Relaxed surfaces of GdGa2 (P6/mmm)

Miller indices refer to the conventional cell with roughly a = 4.2 Å, c = 4.1 Å. A slab's termination, or an adsorbate's site, needn't be the most stable one. Unless it was free, the lattice is the bulk crystal's, which may come from another functional.

A (10-11) slab (16 Ga and 8 Gd atoms), relaxed in r2SCAN:
24
Lattice="5.9276 0 0 2.9531 7.8474 0 0 0 24.5291" pbc="T T F"
Ga 1.217 0.452 7.811
Ga 5.657 4.376 7.811
Gd 4.448 1.674 8.19
Gd 2.961 5.597 8.19
Ga 1.489 2.802 8.502
Ga 5.93 6.726 8.502
Ga 3.027 3.379 10.374
Ga 7.468 7.303 10.374
Gd 1.552 0.581 10.928
Gd 5.992 4.505 10.928
Ga 4.434 1.672 11.397
Ga 2.947 5.596 11.397
Ga 5.999 2.263 13.132
Ga 4.511 6.187 13.132
Gd 2.953 3.354 13.601
Gd 7.393 7.278 13.601
Ga 1.478 0.556 14.155
Ga 5.918 4.48 14.155
Ga 3.015 1.134 16.027
Ga 7.456 5.057 16.027
Gd 5.984 2.262 16.339
Gd 4.497 6.186 16.339
Ga 3.288 3.483 16.719
Ga 7.729 7.407 16.719

A (11-22) slab (32 Ga and 16 Gd atoms, net moment 0.3 μB), relaxed in r2SCAN:
48
Lattice="5.9276 0 0 0 14.5324 0 0 0 27.2352" pbc="T T F"
Ga 4.14 2.4 7.84
Gd 1.414 3.633 7.836
Ga 4.14 4.866 7.84
Ga 5.901 1.195 9.114
Ga 5.901 6.072 9.114
Gd 2.967 0.043 9.201
Gd 2.967 7.224 9.201
Ga 5.667 8.51 9.275
Ga 5.667 13.289 9.275
Ga 1.47 9.673 10.577
Gd 4.474 10.899 10.617
Ga 1.47 12.125 10.577
Ga 1.497 2.405 10.659
Gd 4.52 3.633 10.748
Ga 1.497 4.862 10.659
Ga 3.005 8.485 12.075
Ga 3.005 13.313 12.075
Gd 0.054 0.037 12.182
Ga 2.971 1.217 12.167
Ga 2.971 6.049 12.167
Gd 0.054 7.229 12.182
Ga 4.484 2.418 13.632
Ga 4.484 4.849 13.632
Ga 4.461 9.684 13.603
Gd 1.52 10.899 13.571
Ga 4.461 12.115 13.603
Gd 1.497 3.633 13.664
Gd 2.964 7.304 15.053
Ga 0.046 8.484 15.068
Ga 0.046 13.315 15.068
Gd 2.964 14.495 15.053
Ga 0.013 1.219 15.16
Ga 0.013 6.047 15.16
Gd 4.425 10.899 16.487
Gd 4.471 3.633 16.618
Ga 1.521 9.671 16.576
Ga 1.521 12.128 16.576
Ga 1.548 2.407 16.658
Ga 1.548 4.859 16.658
Ga 3.278 1.243 17.96
Ga 3.278 6.023 17.96
Gd 0.05 7.309 18.034
Gd 0.05 14.49 18.034
Ga 3.045 8.461 18.121
Ga 3.045 13.338 18.121
Ga 4.805 9.666 19.395
Gd 1.603 10.899 19.4
Ga 4.805 12.132 19.395

A (0001) slab (12 Ga and 6 Gd atoms), relaxed in r2SCAN with the first 6 atoms held:
18
Lattice="4.1991 0 0 0 7.2662 0 0 0 25.8397" pbc="T T F"
Gd 0 0 11.874
Gd 2.1 3.633 11.874
Ga 2.1 1.213 13.966
Ga 0 2.42 13.966
Ga 0 4.846 13.966
Ga 2.1 6.053 13.966
Gd 0 0 7.797
Gd 2.1 3.633 7.797
Ga 2.1 1.212 9.751
Ga 0 2.421 9.751
Ga 0 4.846 9.751
Ga 2.1 6.054 9.751
Gd 0 0 16.094
Gd 2.1 3.633 16.094
Ga 2.1 1.21 17.883
Ga 0 2.423 17.883
Ga 0 4.843 17.883
Ga 2.1 6.056 17.883

A (11-20) slab (24 Ga and 12 Gd atoms), relaxed in r2SCAN:
36
Lattice="7.2662 0 0 0 8.3677 0 0 0 25.8777" pbc="T T F"
Ga 4.843 1.637 7.438
Ga 2.419 2.545 7.438
Ga 2.419 5.821 7.438
Ga 4.843 6.729 7.438
Gd 0.106 -0.001 7.7
Gd 7.156 4.183 7.7
Ga 1.251 2.038 9.686
Ga 6.011 2.145 9.686
Ga 6.011 6.222 9.686
Ga 1.251 6.329 9.686
Gd 3.588 -0.001 9.856
Gd 3.674 4.183 9.856
Gd 0.011 -0.001 11.831
Gd 7.251 4.183 11.831
Ga 4.857 2.049 11.863
Ga 2.404 2.133 11.863
Ga 2.404 6.233 11.863
Ga 4.857 6.317 11.863
Gd 3.618 -0.001 14.01
Ga 6.037 2.049 13.978
Ga 1.224 2.133 13.978
Gd 3.644 4.183 14.01
Ga 1.224 6.233 13.978
Ga 6.037 6.317 13.978
Gd 0.04 -0.001 15.985
Gd 7.221 4.183 15.985
Ga 2.378 2.038 16.155
Ga 4.884 2.145 16.155
Ga 4.884 6.222 16.155
Ga 2.378 6.329 16.155
Gd 3.523 -0.001 18.141
Gd 3.739 4.183 18.141
Ga 6.052 1.637 18.403
Ga 1.21 2.545 18.403
Ga 1.21 5.821 18.403
Ga 6.052 6.729 18.403
